Relaxed surfaces of RhAl (Pm-3m)

Miller indices refer to the conventional cell with roughly a = 3.0 Å. A slab's termination, or an adsorbate's site, needn't be the most stable one. Unless it was free, the lattice is the bulk crystal's, which may come from another functional.

A (320) slab (30 Al and 30 Rh atoms), relaxed in r2SCAN:
60
Lattice="2.9777 0 0 0 21.4722 0 0 0 26.7278" pbc="T T F"
Rh 0 0.117 7.361
Al 1.489 2.084 7.603
Al 1.489 13.069 7.668
Rh 0 4.086 8.103
Rh 0 14.947 8.122
Al 1.489 6.162 8.314
Al 1.489 17.007 8.324
Rh 0 8.169 8.875
Rh 0 18.96 8.892
Al 1.489 10.201 9.096
Al 1.489 21.007 9.229
Rh 0 12.29 9.562
Rh 0 1.62 9.744
Al 1.489 3.69 10.059
Al 1.489 14.46 10.075
Rh 0 5.736 10.507
Rh 0 16.518 10.526
Al 1.489 7.819 10.827
Al 1.489 18.59 10.866
Rh 0 9.912 11.275
Rh 0 20.646 11.368
Al 1.489 11.954 11.668
Al 1.489 1.218 11.751
Rh 0 14.023 12.116
Rh 0 3.283 12.151
Al 1.489 5.361 12.522
Al 1.489 16.113 12.542
Rh 0 7.438 12.904
Rh 0 18.167 12.974
Al 1.489 9.503 13.321
Al 1.489 20.228 13.407
Rh 0 0.821 13.824
Rh 0 11.563 13.753
Al 1.489 2.898 14.206
Al 1.489 13.617 14.186
Rh 0 4.976 14.577
Rh 0 15.708 14.612
Al 1.489 7.04 14.977
Al 1.489 17.777 15.06
Rh 0 9.085 15.359
Rh 0 19.819 15.453
Al 1.489 0.44 15.901
Al 1.489 11.141 15.862
Rh 0 2.523 16.221
Rh 0 13.213 16.202
Al 1.489 4.568 16.669
Al 1.489 15.271 16.653
Rh 0 6.638 16.984
Rh 0 17.441 17.166
Al 1.489 8.724 17.499
Al 1.489 19.53 17.632
Rh 0 10.771 17.836
Rh 0 0.09 17.853
Al 1.489 2.097 18.413
Al 1.489 12.724 18.404
Rh 0 4.172 18.625
Rh 0 14.784 18.606
Al 1.489 6.174 19.125
Al 1.489 16.661 19.059
Rh 0 8.142 19.367

A (320) slab (15 Al and 15 Rh atoms), relaxed in r2SCAN with the first 12 atoms held:
30
Lattice="2.9777 0 0 0 10.7361 0 0 0 26.3149" pbc="T T F"
Al 1.489 7.846 10.886
Rh 0 9.91 11.299
Al 1.489 1.239 11.712
Rh 0 3.303 12.125
Al 1.489 5.368 12.538
Rh 0 7.433 12.951
Al 1.489 9.497 13.364
Rh 0 0.826 13.777
Al 1.489 2.89 14.19
Rh 0 4.955 14.603
Al 1.489 7.02 15.016
Rh 0 9.084 15.429
Rh 0 0.148 7.323
Al 1.489 2.117 7.582
Rh 0 4.121 8.1
Al 1.489 6.193 8.341
Rh 0 8.178 8.882
Al 1.489 10.247 9.171
Rh 0 1.632 9.711
Al 1.489 3.713 10.046
Rh 0 5.771 10.522
Al 1.489 0.423 15.862
Rh 0 2.497 16.206
Al 1.489 4.538 16.655
Rh 0 6.697 17.131
Al 1.489 8.767 17.601
Rh 0 0.049 17.818
Al 1.489 2.004 18.421
Rh 0 4.063 18.613
Al 1.489 5.945 19.041

A (211) slab (13 Al and 13 Rh atoms), relaxed in r2SCAN:
26
Lattice="4.211 0 0 0 5.1575 0 0 0 28.9275" pbc="T T F"
Al 0 2.545 7.253
Rh 0 5.114 7.329
Al 2.106 0.794 8.267
Rh 2.106 3.35 8.389
Al 0 4.272 9.596
Rh 0 1.689 9.656
Al 2.106 2.559 10.776
Rh 2.106 5.139 10.843
Al 0 0.841 12.032
Rh 0 3.42 12.045
Al 2.106 4.29 13.241
Rh 2.106 1.717 13.257
Rh 0 0 14.464
Al 0 2.579 14.464
Al 2.106 0.868 15.686
Rh 2.106 3.441 15.671
Rh 0 1.737 16.882
Al 0 4.316 16.895
Rh 2.106 0.018 18.085
Al 2.106 2.598 18.152
Al 0 0.885 19.331
Rh 0 3.469 19.271
Rh 2.106 1.807 20.538
Al 2.106 4.364 20.661
Rh 0 0.044 21.599
Al 0 2.612 21.675

A (210) slab (12 Al and 12 Rh atoms), relaxed in r2SCAN with the first 10 atoms held:
24
Lattice="2.9777 0 0 0 6.6582 0 0 0 29.654" pbc="T T F"
Rh 0 0 11.831
Al 1.489 1.997 12.497
Rh 0 3.995 13.162
Al 1.489 5.992 13.828
Rh 0 1.332 14.494
Al 1.489 3.329 15.16
Rh 0 5.327 15.826
Al 1.489 0.666 16.492
Rh 0 2.663 17.157
Al 1.489 4.661 17.823
Al 1.489 6.195 7.297
Rh 0 1.339 7.954
Al 1.489 3.297 8.395
Rh 0 5.249 9.121
Al 1.489 0.666 9.847
Rh 0 2.668 10.529
Al 1.489 4.652 11.147
Rh 0 0 18.453
Al 1.489 1.998 19.206
Rh 0 4.022 19.761
Al 1.489 6.053 20.532
Rh 0 1.399 21.116
Al 1.489 3.316 21.834
Rh 0 5.241 22.305

A (100) slab (10 Al and 10 Rh atoms), relaxed in r2SCAN:
20
Lattice="2.9777 0 0 0 5.9553 0 0 0 29.2283" pbc="T T F"
Al 1.489 4.466 7.369
Rh 0 2.985 8.682
Rh 0 5.948 8.682
Al 1.489 1.489 10.071
Al 1.489 4.466 10.11
Rh 0 0.003 11.649
Rh 0 2.974 11.649
Al 1.489 1.489 13.109
Al 1.489 4.466 13.108
Rh 0 0 14.614
Rh 0 2.978 14.614
Al 1.489 1.489 16.121
Al 1.489 4.466 16.119
Rh 0 2.981 17.579
Rh 0 5.952 17.579
Al 1.489 1.489 19.118
Al 1.489 4.466 19.157
Rh 0 0.007 20.547
Rh 0 2.971 20.547
Al 1.489 1.489 21.86

A (311) slab (30 Al and 30 Rh atoms), relaxed in r2SCAN:
60
Lattice="7.2937 0 0 -2.4312 8.0635 0 0 0 27.807" pbc="T T F"
Rh 0.023 0.01 7.39
Al 2.364 0.717 7.677
Al 1.334 4.797 7.776
Rh 4.773 1.399 8.17
Rh 3.609 5.527 8.185
Al -0.076 2.179 8.502
Al -1.271 6.215 8.505
Rh 2.336 2.908 8.95
Rh 1.091 6.923 8.96
Al 4.804 3.637 9.223
Al 3.546 7.679 9.39
Rh -0.07 4.369 9.837
Rh 1.176 0.362 9.934
Al 3.623 1.096 10.294
Al 2.421 5.125 10.308
Rh 6.056 1.841 10.789
Rh 4.857 5.849 10.792
Al 1.201 2.572 11.181
Al -0.015 6.584 11.188
Rh 3.632 3.294 11.658
Rh 2.415 7.326 11.675
Al 6.059 4.026 12.089
Al 4.837 8.056 12.105
Rh 2.42 0.728 12.565
Rh 1.203 4.763 12.56
Al 4.854 1.468 13.002
Al 3.641 5.492 13.001
Rh -0.002 2.203 13.452
Rh -1.217 6.227 13.458
Al 2.437 2.933 13.892
Al 1.21 6.963 13.915
Rh 4.863 3.669 14.349
Rh 3.648 7.694 14.355
Al 1.224 0.365 14.805
Al 0.006 4.404 14.806
Rh 3.659 1.105 15.242
Rh 2.444 5.133 15.247
Al 6.104 1.84 15.702
Al 4.882 5.87 15.718
Rh 1.232 2.57 16.132
Rh 0.015 6.602 16.149
Al 3.661 3.312 16.619
Al 2.446 7.324 16.626
Rh -1.21 4.048 17.015
Rh -2.41 8.055 17.018
Al 2.456 0.737 17.513
Al 1.226 4.771 17.499
Rh 4.902 1.47 17.873
Rh 3.717 5.527 17.97
Al 0.101 2.217 18.417
Al -1.157 6.26 18.584
Rh 2.556 2.974 18.847
Rh 1.311 6.988 18.857
Al 4.917 3.682 19.302
Al 3.723 7.717 19.305
Rh 1.305 0.433 19.637
Rh 0.038 4.369 19.622
Al 2.313 5.1 20.031
Al 3.714 1.115 20.13
Rh 6.055 1.822 20.417
